Relaxed point defects in Cu10Hg3Zn2Sn5S20 (C2)

Each is one defect in a periodic cell, named by the atoms that it adds and removes. Nearby atoms may have rearranged, and its site needn't be the most stable one. Unless it was free, the lattice is the bulk crystal's, which may come from another functional.

Au in place of one Hg atom (AuCu30Hg8S60Sn15Zn6, charge -1), loosely relaxed in r2SCAN:
120
Lattice="6.1089 -8.263 -0.001 6.1089 8.263 -0.001 -0.2059 0 24.6154" pbc="T T T"
S 4.086 -4.045 0.592
S 10.192 -1.289 0.597
S 4.09 1.47 0.59
Cu 8.507 -2.703 1.237
Cu 2.412 0.043 1.23
Cu 8.515 2.798 1.239
S 6.802 -6.902 2.016
S 6.794 -1.383 2.022
S 6.798 4.116 2.024
Sn 4.831 -2.737 2.504
Sn 10.941 0.018 2.507
Sn 4.831 2.766 2.509
S 8.961 -4.145 2.98
S 2.851 -1.391 2.982
S 8.96 1.363 2.986
Cu 7.246 -5.457 3.747
Cu 7.243 0.055 3.754
Cu 7.244 5.561 3.752
S 5.576 -4.04 4.442
S 5.575 6.978 4.445
S 5.575 1.47 4.451
Hg 9.645 -2.748 5.01
Hg 3.536 0.007 5.012
Hg 9.646 2.765 5.012
S 7.624 -1.263 5.611
S 1.515 1.493 5.61
S 7.623 4.247 5.612
Cu 6.005 -2.737 6.298
Cu 12.114 0.018 6.299
Cu 6.005 2.774 6.303
S 4.257 -1.429 7.016
S 10.365 1.326 7.014
S 4.256 4.082 7.017
Sn 8.392 -0.001 7.548
Sn 2.283 2.753 7.548
Sn 2.283 -2.756 7.551
S 6.478 -4.089 8.102
S 6.478 1.42 8.105
S 6.478 6.929 8.104
Cu 4.752 -5.49 8.739
Cu 4.754 0.017 8.741
Cu 4.754 5.526 8.743
S 9.066 -1.45 9.402
S 2.957 1.304 9.402
S 9.067 4.06 9.404
Zn 7.179 -2.772 9.925
Zn 1.07 -0.016 9.927
Zn 7.18 2.739 9.926
S 5.312 -6.94 10.446
S 5.314 -1.431 10.45
S 5.314 4.078 10.453
Cu 3.555 -2.769 11.127
Cu 9.665 -0.015 11.124
Cu 3.555 2.738 11.125
S 7.916 -4.12 11.706
S 1.809 -1.363 11.71
S 7.919 1.391 11.707
Sn 6.004 -5.526 12.318
Sn 6.009 -0.017 12.32
Sn 6.009 5.493 12.322
S 4.095 -4.121 12.911
S 10.204 -1.369 12.907
S 4.095 1.384 12.909
Cu 8.471 -2.772 13.515
Cu 2.356 -0.015 13.52
Cu 8.468 2.74 13.514
S 6.697 -6.939 14.168
S 6.704 -1.436 14.171
S 6.703 4.074 14.177
Zn 4.817 -2.759 14.713
Zn 10.941 -0.025 14.712
Zn 4.83 2.73 14.715
S 2.947 -1.451 15.229
S 9.058 1.297 15.222
S 2.952 4.049 15.222
Cu 7.254 -5.484 15.886
Cu 7.273 -0.001 15.898
Cu 7.27 5.515 15.905
S 5.533 -4.077 16.512
S 5.539 1.409 16.516
S 5.525 6.916 16.515
Sn 9.74 -2.798 17.116
Sn 3.594 0.021 17.1
Sn 9.733 2.762 17.075
S 7.756 -1.457 17.597
S 1.607 1.317 17.575
S 7.746 4.061 17.613
Cu -0.101 0.006 18.336
Cu 5.984 2.766 18.337
Cu 6.055 -2.798 18.387
S 4.421 -1.285 18.997
S 10.498 1.489 19.003
S 4.346 4.2 19.034
Au 2.675 2.383 19.453
Hg 2.39 -2.724 19.587
Hg 8.502 -0.008 19.579
S 6.562 -4.15 20.143
S 6.452 1.44 20.174
S 6.431 6.951 20.174
Cu 4.835 -5.444 20.846
Cu 4.751 0.046 20.841
Cu 4.75 5.539 20.846
S 3.074 -4.16 21.613
S 9.152 -1.4 21.629
S 3.07 1.394 21.631
Sn 7.176 -2.794 22.011
Sn 1.113 0.045 22.052
Sn 7.192 2.776 22.071
S 5.206 -6.934 22.573
S 5.214 -1.425 22.565
S 5.209 4.103 22.585
Cu 3.491 -2.72 23.354
Cu 9.593 0.033 23.364
Cu 3.483 2.815 23.372
S 7.917 -4.018 24.013
S 1.821 -1.277 24.004
S 7.926 1.478 24.014
Hg 5.919 -5.51 24.56
Hg 5.905 -0.011 24.553
Hg 5.921 5.524 24.578

Au in place of one Hg atom (AuCu60Hg17S120Sn30Zn12, charge +1), relaxed in r2SCAN:
240
Lattice="-12.2178 -5.5087 0.0021 6.1089 -13.7717 -0.001 5.903 -2.7543 24.6143" pbc="T T T"
Hg -6.118 -16.519 0
S -2.028 -12.306 0.602
S -8.14 -9.552 0.6
S 4.077 -9.546 0.593
S -2.026 -6.799 0.602
S -8.137 -4.042 0.604
S -2.024 -1.29 0.601
Cu -3.702 -13.743 1.238
Cu 2.408 -10.99 1.228
Cu -3.7 -8.236 1.237
Cu -9.81 -5.483 1.239
Cu 2.403 -5.484 1.223
Cu -3.698 -2.728 1.238
S -5.415 -17.932 2.022
S 0.695 -15.178 2.02
S -5.418 -12.424 2.025
S 0.694 -9.668 2.02
S -5.415 -6.916 2.024
S 0.693 -4.161 2.021
Sn -1.284 -16.507 2.526
Sn -7.397 -13.757 2.525
Sn 4.822 -13.753 2.523
Sn -1.284 -10.998 2.524
Sn -7.395 -8.247 2.526
Sn -1.284 -5.493 2.524
S -3.265 -15.164 2.993
S 2.844 -12.407 2.99
S -3.265 -9.656 2.993
S -9.375 -6.903 2.994
S 2.841 -6.9 2.986
S -3.264 -4.148 2.994
Cu -4.975 -16.491 3.76
Cu 1.136 -13.736 3.758
Cu -4.975 -10.982 3.76
Cu 1.134 -8.228 3.758
Cu -4.974 -5.474 3.761
Cu 1.134 -2.721 3.759
S -6.648 -15.075 4.44
S -0.537 -12.319 4.437
S -6.649 -9.567 4.44
S -0.54 -6.812 4.439
S -6.648 -4.058 4.439
S -0.539 -1.302 4.437
Hg -2.584 -13.759 5.03
Hg -8.697 -11.013 5.027
Hg 3.524 -11.006 5.03
Hg -2.585 -8.255 5.03
Hg -8.696 -5.499 5.03
Hg -2.586 -2.744 5.03
S -4.606 -17.797 5.622
S 1.504 -15.042 5.621
S -4.606 -12.289 5.622
S 1.503 -9.533 5.622
S -4.605 -6.781 5.622
S 1.503 -4.027 5.622
Cu -0.124 -16.524 6.292
Cu -6.234 -13.77 6.295
Cu 5.984 -13.771 6.292
Cu -0.125 -11.016 6.293
Cu -6.234 -8.262 6.294
Cu -0.125 -5.508 6.295
S -1.856 -15.205 7.018
S 4.253 -12.451 7.018
S -1.857 -9.697 7.019
S -7.965 -6.942 7.019
S 4.252 -6.942 7.018
S -1.856 -4.188 7.019
Sn -3.835 -16.523 7.552
Sn 2.273 -13.768 7.553
Sn -3.836 -11.015 7.553
Sn 2.273 -8.261 7.553
Sn -3.836 -5.506 7.552
Sn 2.274 -2.752 7.551
S 0.358 -17.86 8.106
S -5.751 -15.105 8.109
S 6.467 -15.107 8.106
S 0.358 -12.35 8.108
S -5.751 -9.597 8.109
S 0.358 -6.843 8.11
Cu -1.358 -13.761 8.741
Cu -7.468 -11.007 8.743
Cu 4.752 -11.008 8.742
Cu -1.359 -8.253 8.742
Cu -7.467 -5.498 8.742
Cu -1.358 -2.744 8.742
S -3.152 -17.979 9.399
S 2.957 -15.225 9.398
S -3.153 -12.471 9.398
S 2.956 -9.717 9.398
S -3.153 -6.962 9.399
S 2.956 -4.207 9.399
Zn 1.07 -16.539 9.921
Zn -5.039 -13.784 9.925
Zn 7.179 -13.785 9.921
Zn 1.069 -11.03 9.924
Zn -5.04 -8.275 9.923
Zn 1.07 -5.521 9.923
S -0.8 -15.204 10.455
S 5.31 -12.452 10.454
S -6.91 -12.449 10.458
S -0.801 -9.694 10.456
S -6.909 -6.94 10.457
S -0.8 -4.186 10.456
Cu -2.56 -16.548 11.119
Cu 3.55 -13.795 11.118
Cu -2.559 -11.041 11.118
Cu -8.668 -8.285 11.12
Cu 3.55 -8.287 11.118
Cu -2.56 -5.531 11.117
S 1.808 -17.895 11.706
S -4.3 -15.139 11.71
S 7.919 -15.139 11.708
S 1.808 -12.388 11.708
S -4.3 -9.632 11.707
S 1.809 -6.879 11.708
Sn -0.109 -13.783 12.317
Sn -6.218 -11.026 12.318
Sn 6.003 -11.032 12.316
Sn -0.107 -8.276 12.319
Sn -6.218 -5.517 12.318
Sn -0.107 -2.765 12.316
S -2.026 -17.891 12.919
S 4.085 -15.137 12.918
S -2.027 -12.385 12.916
S 4.084 -9.632 12.916
S -2.025 -6.875 12.915
S 4.083 -4.116 12.92
Cu 2.347 -16.548 13.504
Cu -3.76 -13.799 13.514
Cu 8.457 -13.797 13.51
Cu 2.349 -11.044 13.509
Cu -3.763 -8.286 13.505
Cu 2.349 -5.532 13.505
S 0.584 -15.21 14.169
S -5.524 -12.458 14.171
S 6.698 -12.454 14.174
S 0.583 -9.707 14.171
S -5.526 -6.946 14.17
S 0.585 -4.193 14.171
Zn -1.3 -16.533 14.71
Zn 4.821 -13.786 14.706
Zn -1.295 -11.039 14.71
Zn -7.41 -8.266 14.712
Zn 4.819 -8.284 14.704
Zn -1.297 -5.519 14.703
S 2.932 -17.976 15.226
S -3.174 -15.219 15.236
S 9.046 -15.213 15.238
S 2.936 -12.473 15.229
S -3.175 -9.715 15.224
S 2.939 -6.961 15.226
Cu 1.142 -19.272 15.882
Cu 7.262 -16.52 15.879
Cu 1.149 -13.77 15.887
Cu -4.955 -11.02 15.885
Cu 7.27 -11.028 15.902
Cu 1.155 -8.264 15.881
S -0.582 -17.863 16.513
S 5.549 -15.101 16.518
S -0.583 -12.363 16.514
S -6.679 -9.602 16.511
S 5.543 -9.601 16.514
S -0.57 -6.847 16.508
Sn -2.527 -19.24 17.095
Sn 3.623 -16.515 17.069
Sn -2.482 -13.804 17.116
Sn 3.626 -11.014 17.071
Sn -2.487 -8.261 17.071
Sn 3.622 -5.508 17.076
S 1.631 -15.214 17.61
S -4.459 -12.457 17.607
S 1.645 -9.699 17.61
S -4.467 -6.943 17.605
S 1.644 -4.187 17.608
S 7.755 -12.399 17.655
Cu -0.122 -16.512 18.331
Cu 6.049 -13.749 18.322
Cu -0.09 -11.02 18.323
Cu -6.206 -8.255 18.323
Cu 6.038 -8.279 18.346
Cu -0.091 -5.505 18.323
S -1.723 -20.549 18.993
S 4.393 -17.799 18.995
S -1.769 -15.099 19.024
S 4.392 -12.295 18.997
S -1.717 -9.54 18.997
S 4.405 -6.793 18.996
Hg 2.366 -19.26 19.591
Hg 8.482 -16.503 19.589
Hg 2.376 -13.755 19.582
Hg -3.738 -11.011 19.591
Au 8.495 -11.028 19.583
Hg 2.381 -8.248 19.595
S 6.482 -9.616 20.147
S 0.318 -17.827 20.177
S 6.438 -15.063 20.182
S 0.312 -12.328 20.174
S -5.788 -9.561 20.178
S 0.326 -6.808 20.179
Cu 4.768 -16.485 20.85
Cu -1.36 -13.755 20.823
Cu 4.791 -10.969 20.842
Cu -1.373 -19.23 20.853
Cu -1.346 -8.226 20.852
Cu 4.763 -5.478 20.851
S 3.049 -15.17 21.619
S -3.069 -12.427 21.616
S 9.155 -12.37 21.569
S 3.056 -9.67 21.617
S -3.061 -6.908 21.621
S 3.053 -4.152 21.62
Sn 7.17 -8.286 22.043
Sn 1.065 -16.508 22.089
Sn 7.213 -13.716 22.07
Sn 1.067 -11.002 22.086
Sn -5.048 -8.243 22.095
Sn 1.07 -5.487 22.093
S -0.916 -20.673 22.584
S 5.2 -17.925 22.59
S -0.913 -15.172 22.583
S 5.206 -12.419 22.583
S -0.914 -9.667 22.588
S 5.212 -6.918 22.585
Cu -2.624 -16.512 23.34
Cu 3.493 -19.253 23.367
Cu 9.602 -16.494 23.368
Cu 3.5 -13.743 23.365
Cu -2.62 -10.999 23.36
Cu 3.501 -8.24 23.361
S 1.814 -17.819 24.008
S 7.922 -15.058 23.995
S 1.818 -12.312 24.007
S -4.291 -9.558 24.008
S 7.925 -9.556 23.993
S 1.82 -6.805 24.006
Hg 5.91 -16.51 24.609
Hg -0.21 -13.773 24.607
Hg 5.908 -11.012 24.601
Hg -0.208 -8.26 24.611
Hg 5.902 -5.512 24.601

Au in place of one Hg atom (AuCu60Hg17S120Sn30Zn12, atomic moments summing to 0.9 μB), relaxed in r2SCAN:
240
Lattice="-12.2178 -5.5087 0.0021 6.1089 -13.7717 -0.001 5.903 -2.7543 24.6143" pbc="T T T"
S -2.03 -12.307 0.605
S -8.139 -9.553 0.602
S 4.078 -9.545 0.596
S -2.027 -6.801 0.603
S -8.137 -4.042 0.606
S -2.024 -1.289 0.602
Cu -3.705 -13.744 1.24
Cu 2.408 -10.99 1.23
Cu -3.701 -8.238 1.238
Cu -9.81 -5.482 1.241
Cu 2.403 -5.483 1.226
Cu -3.7 -2.728 1.239
S -5.416 -17.932 2.024
S 0.693 -15.178 2.022
S -5.418 -12.424 2.027
S 0.693 -9.669 2.022
S -5.417 -6.917 2.025
S 0.693 -4.162 2.024
Sn -1.285 -16.507 2.526
Sn -7.396 -13.758 2.526
Sn 4.822 -13.753 2.524
Sn -1.284 -10.999 2.524
Sn -7.395 -8.249 2.526
Sn -1.285 -5.494 2.524
S -3.266 -15.165 2.994
S 2.843 -12.407 2.992
S -3.266 -9.659 2.995
S -9.375 -6.905 2.995
S 2.841 -6.902 2.987
S -3.265 -4.15 2.995
Cu -4.976 -16.492 3.762
Cu 1.135 -13.737 3.76
Cu -4.976 -10.984 3.762
Cu 1.134 -8.229 3.76
Cu -4.975 -5.476 3.762
Cu 1.133 -2.722 3.761
S -6.648 -15.076 4.443
S -0.539 -12.32 4.438
S -6.65 -9.569 4.441
S -0.54 -6.814 4.44
S -6.649 -4.059 4.439
S -0.54 -1.303 4.438
Hg -2.586 -13.761 5.03
Hg -8.696 -11.016 5.026
Hg 3.524 -11.007 5.029
Hg -2.586 -8.257 5.029
Hg -8.697 -5.501 5.03
Hg -2.586 -2.745 5.03
S -4.607 -17.798 5.624
S 1.503 -15.042 5.624
S -4.607 -12.29 5.624
S 1.503 -9.535 5.624
S -4.606 -6.783 5.625
S 1.503 -4.029 5.624
Cu -0.126 -16.525 6.293
Cu -6.235 -13.77 6.296
Cu 5.982 -13.771 6.294
Cu -0.126 -11.016 6.294
Cu -6.235 -8.264 6.295
Cu -0.126 -5.509 6.295
S -1.858 -15.206 7.019
S 4.251 -12.451 7.019
S -1.858 -9.699 7.021
S -7.966 -6.944 7.021
S 4.251 -6.943 7.02
S -1.858 -4.189 7.02
Sn -3.837 -16.524 7.554
Sn 2.273 -13.769 7.554
Sn -3.837 -11.016 7.553
Sn 2.272 -8.262 7.554
Sn -3.837 -5.508 7.553
Sn 2.273 -2.754 7.552
S 0.358 -17.86 8.107
S -5.75 -15.105 8.11
S 6.467 -15.107 8.106
S 0.358 -12.35 8.109
S -5.751 -9.597 8.11
S 0.358 -6.843 8.11
Cu -1.358 -13.761 8.742
Cu -7.468 -11.007 8.744
Cu 4.751 -11.007 8.742
Cu -1.359 -8.253 8.742
Cu -7.467 -5.498 8.743
Cu -1.358 -2.744 8.742
S -3.153 -17.98 9.398
S 2.956 -15.226 9.398
S -3.154 -12.472 9.397
S 2.955 -9.718 9.397
S -3.154 -6.963 9.398
S 2.955 -4.208 9.399
Zn 1.069 -16.539 9.921
Zn -5.04 -13.784 9.925
Zn 7.178 -13.785 9.92
Zn 1.069 -11.03 9.924
Zn -5.04 -8.275 9.924
Zn 1.07 -5.521 9.923
S -0.799 -15.205 10.454
S 5.309 -12.453 10.451
S -6.91 -12.45 10.457
S -0.8 -9.695 10.456
S -6.909 -6.94 10.457
S -0.8 -4.187 10.456
Cu -2.56 -16.548 11.118
Cu 3.549 -13.795 11.117
Cu -2.559 -11.041 11.116
Cu -8.669 -8.285 11.119
Cu 3.55 -8.288 11.117
Cu -2.56 -5.532 11.116
S 1.807 -17.896 11.704
S -4.302 -15.141 11.707
S 7.916 -15.14 11.705
S 1.807 -12.389 11.706
S -4.301 -9.634 11.705
S 1.808 -6.88 11.705
Sn -0.11 -13.783 12.316
Sn -6.219 -11.027 12.317
Sn 6.001 -11.032 12.313
Sn -0.108 -8.275 12.317
Sn -6.22 -5.517 12.317
Sn -0.108 -2.765 12.316
S -2.028 -17.892 12.916
S 4.083 -15.139 12.915
S -2.028 -12.384 12.914
S 4.083 -9.633 12.913
S -2.026 -6.876 12.913
S 4.082 -4.119 12.916
Cu 2.345 -16.55 13.503
Cu -3.761 -13.798 13.51
Cu 8.454 -13.797 13.507
Cu 2.347 -11.045 13.507
Cu -3.765 -8.286 13.503
Cu 2.347 -5.533 13.504
S 0.584 -15.21 14.166
S -5.526 -12.459 14.167
S 6.694 -12.454 14.168
S 0.582 -9.706 14.167
S -5.527 -6.947 14.167
S 0.583 -4.194 14.168
Zn -1.302 -16.533 14.709
Zn 4.818 -13.786 14.704
Zn -1.295 -11.039 14.708
Zn -7.412 -8.266 14.709
Zn 4.818 -8.286 14.703
Zn -1.298 -5.519 14.702
S 2.931 -17.978 15.224
S -3.176 -15.218 15.231
S 9.044 -15.216 15.232
S 2.934 -12.473 15.226
S -3.176 -9.715 15.221
S 2.937 -6.963 15.223
Cu 1.142 -19.274 15.88
Cu 7.261 -16.522 15.877
Cu 1.149 -13.771 15.886
Cu -4.955 -11.021 15.881
Cu 7.269 -11.028 15.897
Cu 1.154 -8.265 15.88
S -0.584 -17.865 16.509
S 5.547 -15.101 16.514
S -0.583 -12.363 16.51
S -6.68 -9.603 16.506
S 5.54 -9.603 16.51
S -0.571 -6.848 16.505
Sn -2.531 -19.242 17.089
Sn 3.623 -16.516 17.067
Sn -2.482 -13.805 17.113
Sn 3.624 -11.015 17.069
Sn -2.488 -8.263 17.069
Sn 3.621 -5.509 17.073
S 1.631 -15.216 17.607
S -4.46 -12.458 17.603
S 7.754 -12.402 17.649
S 1.643 -9.701 17.608
S -4.468 -6.944 17.602
S 1.641 -4.189 17.605
Cu -0.122 -16.514 18.329
Cu 6.047 -13.751 18.32
Cu -0.093 -11.021 18.322
Cu -6.207 -8.257 18.319
Cu 6.04 -8.282 18.343
Cu -0.094 -5.507 18.322
S -1.723 -20.55 18.988
S 4.391 -17.799 18.992
S -1.766 -15.096 19.021
S 4.389 -12.297 18.993
S -1.718 -9.54 18.996
S 4.404 -6.794 18.992
Hg 2.366 -19.262 19.59
Hg 8.481 -16.502 19.586
Hg 2.372 -13.758 19.58
Hg -3.739 -11.015 19.589
Au 8.495 -11.023 19.577
Hg 2.381 -8.249 19.592
S 6.476 -9.616 20.15
S 0.319 -17.827 20.176
S 6.434 -15.063 20.182
S 0.312 -12.327 20.175
S -5.788 -9.561 20.176
S 0.324 -6.809 20.178
Cu -1.373 -19.23 20.849
Cu 4.764 -16.487 20.85
Cu -1.361 -13.753 20.825
Cu 4.784 -10.975 20.843
Cu 4.763 -5.48 20.849
Cu -1.348 -8.228 20.852
S 3.046 -15.172 21.618
S -3.072 -12.429 21.619
S 9.154 -12.372 21.571
S 3.053 -9.671 21.617
S -3.062 -6.91 21.621
S 3.051 -4.153 21.618
Sn 7.167 -8.289 22.044
Sn 1.064 -16.509 22.089
Sn 7.213 -13.716 22.07
Sn 1.065 -11.003 22.087
Sn -5.048 -8.244 22.094
Sn 1.068 -5.488 22.092
S -0.916 -20.672 22.583
S 5.197 -17.927 22.589
S -0.912 -15.171 22.585
S 5.203 -12.424 22.583
S -0.916 -9.669 22.588
S 5.21 -6.919 22.585
Cu -2.624 -16.511 23.342
Cu 3.49 -19.254 23.368
Cu 9.601 -16.495 23.367
Cu 3.496 -13.747 23.366
Cu -2.621 -11 23.362
Cu 3.499 -8.242 23.362
S 1.814 -17.819 24.008
S 7.922 -15.059 23.996
S 1.816 -12.312 24.008
S -4.29 -9.557 24.01
S 7.925 -9.556 23.996
S 1.818 -6.806 24.007
Hg -0.216 -19.274 24.612
Hg 5.912 -16.509 24.606
Hg -0.208 -13.775 24.606
Hg 5.909 -11.015 24.597
Hg -0.209 -8.262 24.608
Hg 5.903 -5.514 24.597

One interstitial H atom (Cu30HHg9S60Sn15Zn6, charge +1), loosely relaxed in r2SCAN:
121
Lattice="6.1089 -8.263 -0.001 6.1089 8.263 -0.001 -0.2059 0 24.6154" pbc="T T T"
Hg 6.103 -5.452 0.114
Hg 6.081 0.012 0.065
Hg 6.105 5.524 0.053
S 4.062 -4.035 0.617
S 10.187 -1.279 0.615
S 4.066 1.474 0.615
Cu 8.534 -2.721 1.292
Cu 2.416 0.013 1.26
Cu 8.512 2.776 1.262
S 6.82 -6.923 2.044
S 6.806 -1.406 2.039
S 6.808 4.107 2.039
Sn 10.934 0.023 2.547
Sn 4.826 2.777 2.547
Sn 4.821 -2.733 2.554
S 8.962 -4.147 3.017
S 2.85 -1.389 3.007
S 8.961 1.366 3.003
Cu 7.254 -5.466 3.779
Cu 7.255 0.049 3.772
Cu 7.253 5.559 3.774
S 5.582 1.458 4.449
S 5.581 -4.055 4.451
S 5.581 6.968 4.451
Hg 9.642 -2.726 5.066
Hg 3.531 0.024 5.06
Hg 9.637 2.774 5.058
S 7.616 -1.267 5.616
S 1.508 1.484 5.623
S 7.617 4.241 5.615
Cu 6.008 -2.75 6.307
Cu 12.115 0.004 6.307
Cu 6.008 2.76 6.305
S 4.264 -1.44 7.012
S 10.372 1.314 7.012
S 4.265 4.067 7.015
Sn 2.282 -2.752 7.549
Sn 8.389 0.004 7.55
Sn 2.282 2.757 7.554
S 6.475 -4.093 8.106
S 6.474 1.416 8.104
S 6.475 6.922 8.104
Cu 4.752 -5.497 8.73
Cu 4.751 0.012 8.73
Cu 4.752 5.519 8.732
S 9.07 -1.454 9.392
S 2.96 1.3 9.396
S 9.069 4.055 9.39
Zn 7.185 -2.767 9.915
Zn 1.075 -0.016 9.914
Zn 7.185 2.741 9.914
S 5.311 -6.948 10.435
S 5.312 -1.436 10.437
S 5.31 4.07 10.438
Cu 3.553 -2.768 11.101
Cu 9.663 -0.016 11.105
Cu 3.553 2.739 11.108
S 7.923 -4.119 11.696
S 1.812 -1.369 11.694
S 7.923 1.388 11.693
Sn 6.009 -5.521 12.278
Sn 6.006 -0.007 12.281
Sn 6.004 5.498 12.283
S 4.091 -4.128 12.882
S 10.196 -1.371 12.891
S 4.087 1.382 12.894
Cu 8.457 -2.766 13.484
Cu 2.348 -0.016 13.479
Cu 8.46 2.743 13.476
S 6.696 -6.94 14.147
S 6.694 4.073 14.146
S 6.698 -1.422 14.151
Zn 4.835 -2.77 14.635
Zn 10.939 -0.013 14.652
Zn 4.826 2.743 14.653
S 2.935 -1.475 15.18
S 9.058 1.313 15.192
S 2.938 4.06 15.2
Cu 7.253 -5.483 15.84
Cu 7.252 0.05 15.833
Cu 7.252 5.513 15.851
S 5.536 -4.073 16.478
S 5.526 1.437 16.496
S 5.537 6.932 16.482
Sn 9.734 -2.746 17.028
Sn 3.632 -0.022 16.999
Sn 9.723 2.776 17.025
S 1.641 1.304 17.538
S 7.775 -1.383 17.56
S 7.737 4.071 17.579
Cu 5.988 -2.649 18.2
Cu -0.053 -0.025 18.302
Cu 5.996 2.776 18.309
S 10.526 1.469 18.948
S 4.367 -1.239 18.994
S 4.391 4.279 18.999
Hg 2.381 -2.758 19.543
Hg 2.614 2.528 19.492
Hg 8.456 0.02 19.575
S 6.739 -3.85 20.036
S 6.419 1.469 20.163
S 6.436 6.962 20.162
H 5.725 -4.639 20.558
Cu 4.761 0.055 20.868
Cu 4.765 5.567 20.866
Cu 4.25 -5.873 20.958
S 2.999 -4.146 21.63
S 9.181 -1.346 21.63
S 3.049 1.371 21.672
Sn 1.069 -0.008 22.09
Sn 7.122 2.761 22.115
Sn 7.222 -2.643 22.203
S 5.186 -1.396 22.589
S 5.188 4.135 22.601
S 5.24 -6.906 22.667
Cu 3.504 -2.719 23.395
Cu 9.605 0.066 23.412
Cu 3.508 2.814 23.413
S 1.819 -1.292 24.017
S 7.902 1.468 24.028
S 7.939 -4.032 24.051

One interstitial H atom (Cu30HHg9S60Sn15Zn6, charge -1), loosely relaxed in r2SCAN:
121
Lattice="6.1089 -8.263 -0.001 6.1089 8.263 -0.001 -0.2059 0 24.6154" pbc="T T T"
Hg 6.107 0.041 0.017
Hg 5.975 5.636 0.037
Hg 6.064 -5.553 0.057
S 10.076 -1.215 0.439
S 4.065 -4.002 0.562
S 4.062 1.469 0.604
Cu 8.507 -2.696 1.183
Cu 2.36 0.027 1.248
Cu 8.487 2.849 1.182
S 6.741 -6.943 1.978
S 6.788 -1.398 2.017
S 6.779 4.17 2.001
Sn 4.81 -2.741 2.514
Sn 4.826 2.805 2.505
Sn 10.913 -0.24 2.634
S 8.935 1.38 2.844
S 8.907 -4.162 2.925
S 2.812 -1.41 2.994
Cu 7.181 -5.524 3.701
Cu 7.248 0.106 3.696
Cu 7.353 5.415 3.831
S 5.585 -4.048 4.434
S 5.562 1.497 4.438
Hg 9.484 -2.778 4.938
Hg 9.77 2.522 4.869
Hg 3.537 0.024 4.982
S 5.723 6.487 5.077
S 7.588 -1.211 5.583
S 1.492 1.472 5.603
S 7.825 4.063 5.68
H 5.924 5.655 6.149
Cu 6.008 -2.739 6.276
Cu 6.027 2.779 6.318
Cu 6.075 -8.231 6.463
S 4.274 -1.419 7.002
S 4.226 4.032 7.028
S 10.408 1.316 7.055
Sn 8.417 -0.002 7.535
Sn 2.347 -2.79 7.564
Sn 2.276 2.709 7.555
S 6.496 -4.084 8.097
S 6.498 1.41 8.119
S 6.567 6.897 8.269
Cu 4.767 0.012 8.728
Cu 4.777 5.493 8.73
Cu 4.789 -5.489 8.755
S 9.091 -1.458 9.392
S 2.984 1.294 9.43
S 9.107 4.048 9.441
Zn 7.204 -2.764 9.908
Zn 7.207 2.744 9.915
Zn 1.14 -0.017 10.026
S 5.328 -1.436 10.443
S 5.347 -6.949 10.468
S 5.331 4.066 10.46
Cu 3.579 -2.76 11.137
Cu 9.677 -0.016 11.106
Cu 3.567 2.748 11.124
S 7.928 -4.114 11.704
S 7.934 1.388 11.703
S 1.848 -1.378 11.789
Sn 6.018 -5.514 12.316
Sn 6.016 -0.009 12.293
Sn 6.019 5.492 12.311
S 4.104 -4.12 12.921
S 10.216 -1.364 12.903
S 4.106 1.391 12.91
Cu 8.472 -2.758 13.495
Cu 2.376 0.011 13.547
Cu 8.465 2.748 13.496
S 6.704 -6.932 14.181
S 6.702 -1.426 14.155
S 6.702 4.076 14.176
Zn 4.834 -2.758 14.697
Zn 10.942 -0.012 14.693
Zn 4.831 2.743 14.695
S 2.954 -1.447 15.239
S 9.058 1.308 15.203
S 2.947 4.061 15.206
Cu 7.27 -5.483 15.89
Cu 7.261 0.031 15.859
Cu 7.265 5.529 15.883
S 5.539 -4.075 16.503
S 5.537 1.431 16.501
S 5.537 6.938 16.504
Sn 9.726 2.774 17.048
Sn 9.723 -2.74 17.054
Sn 3.621 0.022 17.076
S 7.744 -1.422 17.562
S 1.645 1.337 17.607
S 7.755 4.089 17.596
Cu 6.011 -2.714 18.308
Cu -0.1 0.031 18.316
Cu 6.004 2.796 18.303
S 4.39 -1.247 19
S 10.484 1.502 18.973
S 4.378 4.259 18.985
Hg 2.358 -2.706 19.599
Hg 8.444 0.048 19.561
Hg 2.363 2.787 19.626
S 6.418 -4.028 20.142
S 6.405 1.487 20.146
S 6.415 6.985 20.159
Cu 4.751 -5.44 20.823
Cu 4.759 0.06 20.864
Cu 4.747 5.567 20.852
S 9.124 -1.369 21.549
S 3.036 -4.127 21.6
S 3.038 1.368 21.626
Sn 7.166 -2.723 22.075
Sn 1.043 0.035 22.097
Sn 7.136 2.823 22.062
S 5.186 -6.871 22.539
S 5.202 -1.378 22.583
S 5.171 4.138 22.584
Cu 3.48 -2.684 23.345
Cu 9.548 0.121 23.267
Cu 3.476 2.808 23.384
S 7.869 -4.051 23.974
S 1.793 -1.282 24.003
S 7.893 1.522 23.965
